Relaxed structures from a DFT study of the bcc Mo(110) / 4 atomic planes of hcp Ti(0001) / bcc W(110) junction

They can include metastable forms and reference structures, such as a clean host or a free molecule. Learned potentials proposed many of the starting structures, and made any amorphous part.

One of the parted halves (Ti56W75, net moment 15.2 μB), relaxed in r2SCAN with the first 30 atoms held:
131
Lattice="7.726 0 0 0 13.6116 0 0 0 43" pbc="T T F"
W 3.779 0.385 33.665
W 6.354 1.293 33.665
W 1.204 2.2 33.665
W 3.779 3.108 33.665
W 6.354 4.015 33.665
W 1.204 4.923 33.665
W 3.779 5.83 33.665
W 6.354 6.737 33.665
W 1.204 7.645 33.665
W 3.779 8.552 33.665
W 6.354 9.46 33.665
W 1.204 10.367 33.665
W 3.779 11.275 33.665
W 6.354 12.182 33.665
W 1.204 13.089 33.665
W 7.642 0.385 35.917
W 2.491 1.293 35.917
W 5.067 2.2 35.917
W 7.642 3.108 35.917
W 2.491 4.015 35.917
W 5.067 4.923 35.917
W 7.642 5.83 35.917
W 2.491 6.737 35.917
W 5.067 7.645 35.917
W 7.642 8.552 35.917
W 2.491 9.46 35.917
W 5.067 10.367 35.917
W 7.642 11.275 35.917
W 2.491 12.182 35.917
W 5.067 13.089 35.917
Ti 1.566 0.546 17.732
Ti 4.32 1.516 17.718
Ti 7.071 2.493 17.706
Ti 2.098 3.474 17.697
Ti 4.85 4.443 17.689
Ti 7.596 5.414 17.693
Ti 2.618 6.392 17.7
Ti 5.374 7.368 17.708
Ti 0.416 8.339 17.719
Ti 3.184 9.31 17.734
Ti 6.531 13.186 17.743
Ti 5.953 10.27 17.753
Ti 0.996 11.238 17.763
Ti 3.763 12.212 17.758
Ti 3.261 0.217 19.924
Ti 6.015 1.187 19.91
Ti 1.037 2.161 19.894
Ti 3.783 3.127 19.885
Ti 6.526 4.096 19.886
Ti 1.547 5.068 19.887
Ti 4.301 6.029 19.88
Ti 7.059 7.006 19.883
Ti 2.097 7.985 19.904
Ti 4.857 8.954 19.926
Ti 7.639 9.924 19.942
Ti 5.47 11.884 19.941
Ti 0.505 12.858 19.933
Ti 2.698 10.902 19.952
Ti 1.654 0.589 22.339
Ti 4.396 1.568 22.319
Ti 7.13 2.535 22.307
Ti 2.121 3.499 22.297
Ti 4.83 4.463 22.295
Ti 7.549 5.422 22.297
Ti 2.56 6.378 22.297
Ti 5.294 7.312 22.295
Ti 0.304 8.251 22.308
Ti 3.054 9.259 22.349
Ti 5.87 10.276 22.353
Ti 1.008 11.294 22.358
Ti 3.837 12.267 22.362
Ti 6.626 13.223 22.354
Ti 7.687 9.906 24.535
Ti 3.517 0.252 24.645
Ti 6.19 1.199 24.624
Ti 1.126 2.15 24.618
Ti 3.777 3.105 24.613
Ti 6.429 4.054 24.61
Ti 1.374 5.004 24.609
Ti 4.064 5.961 24.625
Ti 6.78 6.914 24.639
Ti 1.832 7.881 24.627
Ti 4.731 8.874 24.574
Ti 2.933 10.964 24.625
Ti 5.796 11.941 24.66
Ti 0.82 12.911 24.67
W 7.578 0.388 26.929
W 2.444 1.296 26.917
W 5.042 2.199 26.906
W 7.641 3.106 26.902
W 2.515 4.012 26.901
W 5.114 4.918 26.908
W 7.705 5.825 26.918
W 2.555 6.725 26.937
W 5.11 7.629 26.945
W 7.66 8.546 26.923
W 2.493 9.46 26.913
W 5.059 10.371 26.917
W 7.62 11.284 26.937
W 5 13.097 26.947
W 2.441 12.2 26.968
W 3.77 0.39 29.169
W 6.347 1.296 29.16
W 1.199 2.204 29.156
W 3.779 3.109 29.153
W 6.36 4.015 29.152
W 1.212 4.922 29.155
W 3.789 5.83 29.16
W 6.368 6.74 29.164
W 1.22 7.65 29.17
W 3.791 8.557 29.182
W 6.358 9.462 29.188
W 1.197 10.363 29.19
W 3.765 11.268 29.185
W 6.337 12.177 29.175
W 1.189 13.091 29.174
W 7.636 0.389 31.41
W 2.487 1.297 31.409
W 5.065 2.204 31.407
W 7.643 3.11 31.406
W 2.494 4.015 31.406
W 5.072 4.921 31.406
W 7.648 5.828 31.407
W 2.495 6.734 31.409
W 5.068 7.641 31.413
W 7.641 8.548 31.415
W 2.491 9.457 31.416
W 5.068 10.368 31.416
W 7.643 11.278 31.416
W 2.489 12.186 31.415
W 5.062 13.093 31.412

One of the parted halves (Mo75Ti56), relaxed in r2SCAN with the first 30 atoms held:
131
Lattice="7.726 0 0 0 13.6116 0 0 0 43" pbc="T T F"
Mo 3.863 0 6.5
Mo 6.438 0.907 6.5
Mo 1.288 1.815 6.5
Mo 3.863 2.722 6.5
Mo 6.438 3.63 6.5
Mo 1.288 4.537 6.5
Mo 3.863 5.445 6.5
Mo 6.438 6.352 6.5
Mo 1.288 7.26 6.5
Mo 3.863 8.167 6.5
Mo 6.438 9.074 6.5
Mo 1.288 9.982 6.5
Mo 3.863 10.889 6.5
Mo 6.438 11.797 6.5
Mo 1.288 12.704 6.5
Mo 0 0 8.729
Mo 2.575 0.907 8.729
Mo 5.151 1.815 8.729
Mo 0 2.722 8.729
Mo 2.575 3.63 8.729
Mo 5.151 4.537 8.729
Mo 0 5.445 8.729
Mo 2.575 6.352 8.729
Mo 5.151 7.26 8.729
Mo 0 8.167 8.729
Mo 2.575 9.074 8.729
Mo 5.151 9.982 8.729
Mo 0 10.889 8.729
Mo 2.575 11.797 8.729
Mo 5.151 12.704 8.729
Mo 1.285 9.977 10.949
Mo 3.862 0.008 10.96
Mo 6.434 0.913 10.966
Mo 1.281 1.819 10.969
Mo 3.858 2.724 10.971
Mo 6.437 3.629 10.972
Mo 1.289 4.533 10.971
Mo 3.867 5.438 10.968
Mo 6.446 6.345 10.966
Mo 1.294 7.252 10.962
Mo 3.866 8.159 10.956
Mo 6.438 9.066 10.951
Mo 3.863 10.89 10.951
Mo 6.441 11.803 10.952
Mo 1.289 12.713 10.954
Mo 5.166 9.99 13.148
Mo 0.001 10.889 13.143
Mo 2.562 11.79 13.149
Mo 2.559 0.904 13.198
Mo 5.139 1.814 13.209
Mo 7.718 2.721 13.219
Mo 2.573 3.629 13.22
Mo 5.155 4.536 13.217
Mo 0.01 5.444 13.212
Mo 2.587 6.351 13.2
Mo 5.167 7.259 13.185
Mo 0.023 8.173 13.176
Mo 2.598 9.085 13.164
Mo 5.129 12.695 13.168
Mo 7.704 13.604 13.188
Mo 3.78 0.008 15.368
Mo 6.347 0.904 15.4
Mo 1.212 1.811 15.42
Mo 3.817 2.723 15.43
Mo 6.426 3.632 15.435
Mo 1.308 4.543 15.432
Mo 3.916 5.452 15.422
Mo 6.518 6.36 15.409
Mo 1.38 7.263 15.39
Mo 3.946 8.156 15.356
Mo 6.497 9.061 15.354
Mo 1.319 9.974 15.382
Mo 3.869 10.881 15.395
Mo 6.414 11.791 15.392
Mo 1.232 12.708 15.372
Ti 5.506 7.412 17.64
Ti 0.504 8.379 17.631
Ti 2.205 0.758 17.66
Ti 4.908 1.713 17.681
Ti 7.597 2.665 17.686
Ti 2.541 3.614 17.682
Ti 5.202 4.564 17.681
Ti 0.141 5.517 17.679
Ti 2.818 6.464 17.666
Ti 3.309 9.356 17.65
Ti 6.218 10.368 17.718
Ti 1.428 11.415 17.733
Ti 4.361 12.435 17.674
Ti 7.188 13.415 17.656
Ti 7.372 7.089 19.944
Ti 2.413 8.05 19.929
Ti 5.22 9.007 19.924
Ti 0.351 10.014 19.924
Ti 3.197 11.041 19.92
Ti 5.967 12.057 19.944
Ti 3.712 0.338 19.985
Ti 6.45 1.288 19.989
Ti 1.455 2.247 19.991
Ti 4.164 3.209 19.996
Ti 6.879 4.171 19.992
Ti 1.884 5.133 19.983
Ti 4.627 6.105 19.967
Ti 0.977 13.026 19.977
Ti 5.74 7.452 22.346
Ti 0.764 8.415 22.331
Ti 3.519 9.4 22.311
Ti 6.308 10.395 22.298
Ti 1.392 11.378 22.316
Ti 4.166 12.334 22.348
Ti 1.955 0.682 22.389
Ti 4.713 1.651 22.385
Ti 7.468 2.613 22.385
Ti 2.48 3.584 22.396
Ti 5.219 4.547 22.389
Ti 0.235 5.521 22.372
Ti 2.987 6.491 22.355
Ti 6.922 13.3 22.378
Ti 5.239 9.093 24.447
Ti 0.289 10.065 24.436
Ti 3.646 0.306 24.526
Ti 6.395 1.283 24.534
Ti 6.908 4.199 24.535
Ti 1.925 5.187 24.524
Ti 4.673 6.154 24.512
Ti 7.429 7.128 24.506
Ti 2.467 8.106 24.483
Ti 3.067 11.018 24.478
Ti 5.842 11.972 24.515
Ti 0.888 12.946 24.525
Ti 1.412 2.258 24.553
Ti 4.16 3.225 24.552

One of the parted halves (Mo75Ti56, net moment 15.3 μB), relaxed in r2SCAN with the first 30 atoms held:
131
Lattice="7.726 0 0 0 13.6116 0 0 0 43" pbc="T T F"
Mo 3.863 0 6.5
Mo 6.438 0.907 6.5
Mo 1.288 1.815 6.5
Mo 3.863 2.722 6.5
Mo 6.438 3.63 6.5
Mo 1.288 4.537 6.5
Mo 3.863 5.445 6.5
Mo 6.438 6.352 6.5
Mo 1.288 7.26 6.5
Mo 3.863 8.167 6.5
Mo 6.438 9.074 6.5
Mo 1.288 9.982 6.5
Mo 3.863 10.889 6.5
Mo 6.438 11.797 6.5
Mo 1.288 12.704 6.5
Mo 0 0 8.729
Mo 2.575 0.907 8.729
Mo 5.151 1.815 8.729
Mo 0 2.722 8.729
Mo 2.575 3.63 8.729
Mo 5.151 4.537 8.729
Mo 0 5.445 8.729
Mo 2.575 6.352 8.729
Mo 5.151 7.26 8.729
Mo 0 8.167 8.729
Mo 2.575 9.074 8.729
Mo 5.151 9.982 8.729
Mo 0 10.889 8.729
Mo 2.575 11.797 8.729
Mo 5.151 12.704 8.729
Mo 6.437 9.067 10.95
Mo 1.285 9.979 10.95
Mo 3.861 0.007 10.962
Mo 6.432 0.913 10.968
Mo 1.281 1.818 10.97
Mo 3.86 2.724 10.972
Mo 6.438 3.628 10.972
Mo 1.29 4.532 10.97
Mo 3.869 5.438 10.968
Mo 6.446 6.345 10.965
Mo 1.293 7.252 10.96
Mo 3.865 8.159 10.954
Mo 3.864 10.893 10.951
Mo 6.441 11.805 10.952
Mo 1.288 12.713 10.956
Mo 5.162 9.988 13.144
Mo 7.721 10.886 13.144
Mo 2.561 0.906 13.203
Mo 5.14 1.813 13.214
Mo 7.72 2.721 13.22
Mo 2.575 3.629 13.22
Mo 5.158 4.536 13.216
Mo 0.011 5.444 13.208
Mo 2.588 6.351 13.194
Mo 5.17 7.261 13.181
Mo 0.024 8.176 13.173
Mo 2.596 9.085 13.157
Mo 2.558 11.789 13.155
Mo 5.128 12.695 13.177
Mo 7.706 13.605 13.193
Mo 3.939 8.152 15.346
Mo 3.774 0.005 15.381
Mo 6.35 0.904 15.411
Mo 1.222 1.813 15.426
Mo 3.829 2.724 15.433
Mo 6.438 3.634 15.434
Mo 1.321 4.545 15.429
Mo 3.927 5.452 15.417
Mo 6.525 6.36 15.402
Mo 1.38 7.26 15.378
Mo 6.485 9.064 15.365
Mo 1.311 9.974 15.388
Mo 3.858 10.884 15.395
Mo 6.403 11.796 15.386
Mo 1.22 12.714 15.366
Ti 5.56 7.436 17.635
Ti 0.583 8.408 17.639
Ti 2.252 0.776 17.672
Ti 4.95 1.732 17.687
Ti 7.633 2.683 17.688
Ti 2.573 3.631 17.685
Ti 5.235 4.585 17.681
Ti 0.179 5.537 17.675
Ti 2.86 6.483 17.658
Ti 3.43 9.39 17.667
Ti 6.36 10.43 17.736
Ti 1.565 11.461 17.713
Ti 4.463 12.462 17.671
Ti 7.252 13.434 17.661
Ti 7.445 7.123 19.934
Ti 2.502 8.084 19.923
Ti 5.322 9.057 19.922
Ti 0.446 10.067 19.925
Ti 3.263 11.082 19.929
Ti 3.768 0.359 19.987
Ti 6.505 1.314 19.99
Ti 1.503 2.273 19.993
Ti 4.217 3.238 19.994
Ti 6.938 4.202 19.985
Ti 1.947 5.168 19.973
Ti 4.69 6.145 19.953
Ti 6.02 12.085 19.965
Ti 1.033 13.034 19.983
Ti 0.86 8.462 22.348
Ti 3.629 9.443 22.336
Ti 6.411 10.422 22.341
Ti 2.025 0.706 22.407
Ti 4.779 1.669 22.403
Ti 7.528 2.64 22.405
Ti 2.547 3.61 22.406
Ti 5.293 4.576 22.397
Ti 0.314 5.549 22.382
Ti 3.067 6.519 22.367
Ti 5.824 7.49 22.358
Ti 1.468 11.394 22.357
Ti 4.229 12.361 22.38
Ti 6.992 13.34 22.4
Ti 7.524 7.163 24.547
Ti 2.565 8.137 24.533
Ti 5.331 9.111 24.525
Ti 0.373 10.078 24.531
Ti 3.142 11.038 24.549
Ti 3.709 0.341 24.587
Ti 6.458 1.319 24.594
Ti 1.48 2.291 24.599
Ti 4.231 3.261 24.594
Ti 6.985 4.241 24.586
Ti 2.009 5.219 24.574
Ti 4.763 6.19 24.559
Ti 5.91 12.007 24.564
Ti 0.952 12.978 24.576

One of the parted halves (W75), relaxed in r2SCAN with the first 30 atoms held:
75
Lattice="7.726 0 0 0 13.6116 0 0 0 43" pbc="T T F"
W 3.779 0.385 33.665
W 6.354 1.293 33.665
W 1.204 2.2 33.665
W 3.779 3.108 33.665
W 6.354 4.015 33.665
W 1.204 4.923 33.665
W 3.779 5.83 33.665
W 6.354 6.737 33.665
W 1.204 7.645 33.665
W 3.779 8.552 33.665
W 6.354 9.46 33.665
W 1.204 10.367 33.665
W 3.779 11.275 33.665
W 6.354 12.182 33.665
W 1.204 13.089 33.665
W 7.642 0.385 35.917
W 2.491 1.293 35.917
W 5.067 2.2 35.917
W 7.642 3.108 35.917
W 2.491 4.015 35.917
W 5.067 4.923 35.917
W 7.642 5.83 35.917
W 2.491 6.737 35.917
W 5.067 7.645 35.917
W 7.642 8.552 35.917
W 2.491 9.46 35.917
W 5.067 10.367 35.917
W 7.642 11.275 35.917
W 2.491 12.182 35.917
W 5.067 13.089 35.917
W 7.643 0.384 26.982
W 2.492 1.292 26.983
W 5.067 2.199 26.983
W 7.643 3.107 26.983
W 2.492 4.015 26.982
W 5.067 4.922 26.982
W 7.643 5.829 26.982
W 2.492 6.737 26.983
W 5.067 7.644 26.982
W 7.642 8.552 26.982
W 2.492 9.459 26.982
W 5.067 10.366 26.982
W 7.643 11.274 26.982
W 2.492 12.182 26.982
W 5.067 13.089 26.982
W 3.779 0.385 29.157
W 6.355 1.292 29.157
W 1.204 2.2 29.157
W 3.779 3.107 29.157
W 6.355 4.015 29.157
W 1.204 4.922 29.157
W 3.779 5.83 29.157
W 6.355 6.737 29.157
W 1.204 7.644 29.157
W 3.779 8.552 29.157
W 6.355 9.459 29.157
W 1.204 10.367 29.157
W 3.779 11.274 29.157
W 6.355 12.182 29.157
W 1.204 13.089 29.157
W 7.642 0.385 31.412
W 2.492 1.292 31.412
W 5.067 2.2 31.412
W 7.642 3.107 31.412
W 2.492 4.015 31.412
W 5.067 4.922 31.412
W 7.642 5.83 31.412
W 2.492 6.737 31.412
W 5.067 7.645 31.412
W 7.642 8.552 31.412
W 2.492 9.459 31.412
W 5.067 10.367 31.412
W 7.642 11.274 31.412
W 2.492 12.182 31.412
W 5.067 13.089 31.412
